Relaxed crystal structures

Mg2VO3 (Ibam), relaxed in r2SCAN+U:
{"group": "Ibam", "cell": {"a": 12.729, "b": 8.492, "c": 4.253}, "sites": [["V", "8j", 0.0827, 0.1235, 0], ["Mg", "8j", 0.2483, 0.3743, 0], ["Mg", "8j", 0.417, 0.1239, 0], ["O", "8j", 0.0826, 0.378, 0], ["O", "8j", 0.2526, 0.1241, 0], ["O", "8j", 0.0879, 0.8684, 0]]}

Mg5V3O8 (Cmcm), relaxed in r2SCAN+U:
{"group": "Cmcm", "cell": {"a": 17.015, "b": 8.501, "c": 4.258}, "sites": [["V", "4c", 0, 0.1257, 0.25], ["V", "8g", 0.1259, 0.877, 0.25], ["Mg", "4c", 0, 0.624, 0.25], ["Mg", "8g", 0.1245, 0.3761, 0.25], ["Mg", "8g", 0.2515, 0.1257, 0.25], ["O", "4c", 0, 0.3784, 0.25], ["O", "4c", 0, 0.8693, 0.25], ["O", "8g", 0.1282, 0.1316, 0.25], ["O", "8g", 0.1243, 0.622, 0.25], ["O", "8g", 0.2475, 0.3759, 0.25]]}

Mg10NbV5O16 (Cm), relaxed in r2SCAN+U:
{"group": "Cm", "cell": {"a": 8.52, "b": 17.004, "c": 4.283, "beta": 91.05}, "sites": [["Mg", "2a", 0, 0, 0], ["Mg", "2a", 0.2417, 0, 0.5114], ["Mg", "4b", 0.2424, 0.1256, 0.9996], ["Mg", "4b", 0.2437, 0.2492, 0.4943], ["Mg", "4b", 0.4927, 0.2525, 0.9958], ["Mg", "4b", 0.4941, 0.3755, 0.4944], ["Nb", "2a", 0.5095, 0, 0.0557], ["V", "2a", 0.7443, 0, 0.493], ["V", "4b", 0.2399, 0.3757, 0.981], ["V", "4b", 0.4932, 0.1255, 0.4982], ["O", "2a", 0.2428, 0, 0.0128], ["O", "2a", 0.4874, 0, 0.5601], ["O", "2a", 0.7659, 0, 0.9944], ["O", "2a", 0.9991, 0, 0.4993], ["O", "4b", 0.2401, 0.1245, 0.5003], ["O", "4b", 0.2425, 0.2483, 0.9945], ["O", "4b", 0.2494, 0.3719, 0.4846], ["O", "4b", 0.4873, 0.1311, 0.9998], ["O", "4b", 0.4939, 0.2525, 0.4952], ["O", "4b", 0.4973, 0.3754, 0.9943]]}

Mg5V3O8 (Amm2), relaxed in r2SCAN+U:
{"group": "Amm2", "cell": {"a": 2.983, "b": 12.095, "c": 8.52}, "sites": [["V", "4e", 0.5, 0.1266, 0.001], ["V", "2a", 0, 0, 0.2498], ["Mg", "2a", 0, 0, 0.7496], ["Mg", "4e", 0.5, 0.124, 0.5008], ["Mg", "4d", 0, 0.2519, 0.2512], ["O", "2a", 0, 0, 0.9946], ["O", "2a", 0, 0, 0.5031], ["O", "4d", 0, 0.2555, 0.0016], ["O", "4e", 0.5, 0.1305, 0.2547], ["O", "4e", 0.5, 0.1242, 0.7474]]}

Mg2VO3 (Pmma), relaxed in r2SCAN+U:
{"group": "Pmma", "cell": {"a": 14.957, "b": 2.959, "c": 5.194}, "sites": [["V", "4i", 0.1657, 0, 0.334], ["Mg", "4j", 0.1629, 0.5, 0.8349], ["Mg", "2a", 0, 0, 0], ["Mg", "2d", 0, 0.5, 0.5], ["O", "2e", 0.25, 0, -0.0075], ["O", "2f", 0.25, 0.5, 0.5159], ["O", "4i", 0.0808, 0, 0.6707], ["O", "4j", 0.0797, 0.5, 0.1616]]}

MgNb2V2O8 (P21212), relaxed in r2SCAN+U:
{"group": "P2_12_12", "cell": {"a": 4.906, "b": 10.155, "c": 5.79}, "sites": [["V", "2a", 0, 0, 0.9877], ["V", "2b", 0, 0.5, 0.9648], ["Mg", "2a", 0, 0, 0.5076], ["Nb", "4c", -0.0353, 0.2709, 0.2626], ["O", "4c", 0.2506, 0.1684, 0.0051], ["O", "4c", 0.2238, 0.1728, 0.5034], ["O", "4c", 0.2325, 0.4135, 0.2366], ["O", "4c", 0.2947, 0.4059, 0.7541]]}

MgVO2 (C2/m), relaxed in r2SCAN+U:
{"group": "C2/m", "cell": {"a": 15.597, "b": 2.952, "c": 10.694, "beta": 108.97}, "sites": [["Mg", "2a", 0, 0, 0], ["Mg", "4i", 0.0578, 0, 0.2582], ["Mg", "2c", 0, 0, 0.5], ["Mg", "4i", 0.333, 0, 0.4994], ["V", "4i", 0.3346, 0, 0.0001], ["V", "4i", 0.3903, 0, 0.254], ["V", "4i", 0.7231, 0, 0.2542], ["O", "4i", 0.2518, 0, 0.1267], ["O", "4i", 0.5816, 0, 0.1286], ["O", "4i", 0.9223, 0, 0.1276], ["O", "4i", 0.1941, 0, 0.3819], ["O", "4i", 0.5302, 0, 0.3796], ["O", "4i", 0.8628, 0, 0.3836]]}

Mg3V2O5 (P21/m), relaxed in r2SCAN+U:
{"group": "P2_1/m", "cell": {"a": 5.208, "b": 2.954, "c": 12.633, "beta": 97.78}, "sites": [["V", "2e", 0.9512, 0.75, 0.0996], ["V", "2e", 0.0184, 0.75, 0.3019], ["Mg", "2e", 0.4523, 0.25, 0.0982], ["Mg", "2e", 0.5215, 0.25, 0.3058], ["Mg", "2e", 0.2495, 0.25, 0.4984], ["O", "2e", 0.7383, 0.25, -0.0021], ["O", "2e", 0.1665, 0.25, 0.201], ["O", "2e", 0.6451, 0.75, 0.2017], ["O", "2e", 0.8795, 0.25, 0.4055], ["O", "2e", 0.3896, 0.75, 0.4028]]}

MgVO2 (C2/m), relaxed in r2SCAN+U:
{"group": "C2/m", "cell": {"a": 15.596, "b": 2.951, "c": 10.26, "beta": 99.66}, "sites": [["Mg", "2a", 0, 0, 0], ["Mg", "4i", 0.0281, 0, 0.2578], ["Mg", "2d", 0, 0.5, 0.5], ["Mg", "4i", 0.1659, 0, 0.4991], ["V", "4i", 0.6655, 0, 0.0002], ["V", "4i", 0.6947, 0, 0.2544], ["V", "4i", 0.3617, 0, 0.2543], ["O", "4i", 0.7904, 0, 0.1268], ["O", "4i", 0.4612, 0, 0.1283], ["O", "4i", 0.1204, 0, 0.1279], ["O", "4i", 0.9332, 0, 0.3819], ["O", "4i", 0.5959, 0, 0.379], ["O", "4i", 0.2657, 0, 0.3842]]}

MgVO2 (C2/m), relaxed in r2SCANh:
{"group": "C2/m", "cell": {"a": 15.54, "b": 2.937, "c": 10.211, "beta": 99.66}, "sites": [["Mg", "2a", 0, 0, 0], ["Mg", "4i", 0.028, 0, 0.2577], ["Mg", "2d", 0, 0.5, 0.5], ["Mg", "4i", 0.166, 0, 0.4992], ["V", "4i", 0.6656, 0, 0.0002], ["V", "4i", 0.6947, 0, 0.2538], ["V", "4i", 0.3614, 0, 0.2537], ["O", "4i", 0.7903, 0, 0.1264], ["O", "4i", 0.461, 0, 0.1282], ["O", "4i", 0.1203, 0, 0.1277], ["O", "4i", 0.933, 0, 0.3816], ["O", "4i", 0.596, 0, 0.3788], ["O", "4i", 0.2656, 0, 0.3838]]}
